Relaxed structures from a DFT study of a free-standing 0.42 nm thick (110) film of RuAl (Pm-3m); 2 atomic layers

They can include metastable forms, forms that only their symmetry keeps from distorting, and reference structures, such as a clean host or a free molecule. Many lattices were held, and may come from another functional.

A film (2 Al and 2 Ru atoms), relaxed in PBEsol:
4
Lattice="2.983 0 0 0 4.2186 0 0 0 17.1" pbc="T T F"
Al 1.517 3.898 7.311
Ru 0.026 1.772 7.507
Ru 0.026 0.361 9.479
Al 1.517 2.453 9.675

A film (2 Al and 2 Ru atoms), relaxed in PBEsol:
4
Lattice="2.983 0 0 0 4.2186 0 0 0 17.1" pbc="T T F"
Al 1.492 0 7.497
Ru 0 2.109 7.526
Ru 0 0 9.574
Al 1.492 2.109 9.603

A film (2 Al and 2 Ru atoms), relaxed in r2SCAN:
4
Lattice="2.983 0 0 0 4.2186 0 0 0 17.1" pbc="T T F"
Al 1.517 3.898 7.311
Ru 0.026 1.774 7.5
Ru 0.026 0.359 9.486
Al 1.517 2.454 9.674
